Relaxed crystal structures

SrMg5Sn3N8 (P1), relaxed in r2SCAN:
{"group": "P1", "cell": {"a": 6.357, "b": 6.318, "c": 7.045, "alpha": 73.1, "beta": 74.08, "gamma": 85.89}, "sites": [["Sr", "1a", 0.0183, -0.0009, 0.5771], ["Sn", "1a", 0.1828, 0.4523, 0.0833], ["Mg", "1a", 0.1922, 0.4494, 0.5945], ["Sn", "1a", 0.5498, 0.174, 0.8086], ["Mg", "1a", 0.5826, 0.1662, 0.3147], ["Mg", "1a", 0.8142, 0.5526, 0.911], ["Sn", "1a", 0.8223, 0.5813, 0.3956], ["Mg", "1a", 0.4424, 0.8261, 0.1797], ["Mg", "1a", 0.4468, 0.8145, 0.6886], ["N", "1a", 0.1677, 0.6277, 0.3008], ["N", "1a", 0.162, 0.6338, 0.7954], ["N", "1a", 0.3953, 0.1913, 0.106], ["N", "1a", 0.371, 0.1684, 0.605], ["N", "1a", 0.8445, 0.3754, 0.208], ["N", "1a", 0.8283, 0.3744, 0.6892], ["N", "1a", 0.608, 0.8257, 0.3934], ["N", "1a", 0.6352, 0.8388, 0.8785]]}

La2Sn3N6 (C2/m), relaxed in r2SCAN:
{"group": "C2/m", "cell": {"a": 5.778, "b": 9.978, "c": 6.075, "beta": 108.37}, "sites": [["La", "4g", 0, 0.1679, 0], ["Sn", "2c", 0, 0, 0.5], ["Sn", "4h", 0, 0.6629, 0.5], ["N", "4i", 0.2583, 0, 0.3016], ["N", "8j", 0.2691, 0.3282, 0.2909]]}

Y2Sn3N6 (C2/m), relaxed in r2SCAN:
{"group": "C2/m", "cell": {"a": 5.703, "b": 9.825, "c": 5.778, "beta": 109.32}, "sites": [["Y", "4g", 0, 0.1697, 0], ["Sn", "2c", 0, 0, 0.5], ["Sn", "4h", 0, 0.6631, 0.5], ["N", "4i", 0.2482, 0, 0.2894], ["N", "8j", 0.2677, 0.325, 0.2753]]}

Nb4Pt5Sn5 (I-4), relaxed in r2SCAN:
{"group": "I-4", "cell": {"a": 9.829, "c": 6.252}, "sites": [["Nb", "8g", 0.4014, 0.199, 0.0033], ["Pt", "8g", 0.2149, 0.1082, 0.2751], ["Pt", "2c", 0, 0.5, 0.25], ["Sn", "8g", 0.2796, 0.9129, -0.0091], ["Sn", "2b", 0, 0, 0.5]]}

Ta4Pt5Sn5 (I-4), relaxed in r2SCAN:
{"group": "I-4", "cell": {"a": 9.811, "c": 6.245}, "sites": [["Ta", "8g", 0.4013, 0.1989, 0.0031], ["Pt", "8g", 0.2157, 0.1087, 0.2759], ["Pt", "2c", 0, 0.5, 0.25], ["Sn", "8g", 0.279, 0.9135, -0.0095], ["Sn", "2b", 0, 0, 0.5]]}

Ta4Pt5Sn4Ge (I-4), relaxed in r2SCAN:
{"group": "I-4", "cell": {"a": 9.702, "c": 6.26}, "sites": [["Ta", "8g", 0.4005, 0.2005, 0.0049], ["Pt", "8g", 0.2107, 0.1062, 0.2791], ["Pt", "2c", 0, 0.5, 0.25], ["Sn", "8g", 0.2787, 0.9131, -0.0085], ["Ge", "2b", 0, 0, 0.5]]}

Ta6Ir2Pt5Sn7 (C2), relaxed in r2SCAN:
{"group": "C2", "cell": {"a": 13.863, "b": 6.235, "c": 9.807, "beta": 98.12}, "sites": [["Ta", "4c", 0.2142, 0.5, 0.1439], ["Ta", "4c", 0.0749, 0.5, 0.7151], ["Ta", "4c", 0.1438, -0.0086, 0.431], ["Ir", "4c", 0.2137, 0.7462, 0.6439], ["Pt", "4c", 0.154, 0.2742, 0.9218], ["Pt", "4c", 0.0742, 0.7291, 0.2304], ["Pt", "2b", 0, 0.2359, 0.5], ["Sn", "2a", 0, 0.4999, 0], ["Sn", "4c", 0.1962, 0.0091, 0.137], ["Sn", "4c", 0.0702, -0.0027, 0.7291], ["Sn", "4c", 0.1448, 0.4856, 0.4356]]}

Ta6Ir5Pt2Sn4Sb3 (C2), relaxed in r2SCAN:
{"group": "C2", "cell": {"a": 13.839, "b": 6.224, "c": 9.77, "beta": 98.6}, "sites": [["Ta", "4c", 0.2163, 0.5076, 0.1436], ["Ta", "4c", 0.0745, 0.5, 0.7138], ["Ta", "4c", 0.1414, 0.9965, 0.4328], ["Ir", "4c", 0.2143, 0.7491, 0.6449], ["Ir", "4c", 0.1557, 0.2801, 0.9227], ["Pt", "4c", 0.0734, 0.7347, 0.2264], ["Ir", "2b", 0, 0.2398, 0.5], ["Sb", "2a", 0, 0.4938, 0], ["Sb", "4c", 0.1983, 0.0136, 0.137], ["Sn", "4c", 0.0704, 1.0026, 0.7289], ["Sn", "4c", 0.1441, 0.489, 0.4348]]}

Ta6Ir2Pt5Sn7 (P1), relaxed in r2SCAN:
{"group": "P1", "cell": {"a": 7.599, "b": 7.602, "c": 7.607, "alpha": 99.47, "beta": 99.6, "gamma": 99.57}, "sites": [["Ta", "1a", 0.5714, 0.2857, 0.1429], ["Ta", "1a", 0.1451, 0.5739, 0.293], ["Ta", "1a", 0.29, 0.1407, 0.5783], ["Ta", "1a", 0.4254, 0.7061, 0.8596], ["Ta", "1a", 0.8551, 0.4234, 0.7162], ["Ta", "1a", 0.7052, 0.857, 0.4302], ["Ir", "1a", 0.39, 0.8217, 0.54], ["Ir", "1a", 0.5376, 0.3884, 0.8279], ["Pt", "1a", 0.8231, 0.5359, 0.3943], ["Pt", "1a", 0.268, 0.2672, 0.2708], ["Pt", "1a", 0.1121, 0.6479, 0.9638], ["Pt", "1a", 0.9573, 0.1116, 0.6526], ["Pt", "1a", 0.6481, 0.9579, 0.1167], ["Sn", "1a", 0.3248, 0.9282, 0.2101], ["Sn", "1a", 0.206, 0.3249, 0.9315], ["Sn", "1a", 0.9295, 0.2041, 0.329], ["Sn", "1a", 0.6551, 0.064, 0.7968], ["Sn", "1a", 0.7924, 0.6564, 0.07], ["Sn", "1a", 0.067, 0.7928, 0.6611], ["Sn", "1a", 0.5078, 0.5071, 0.514]]}
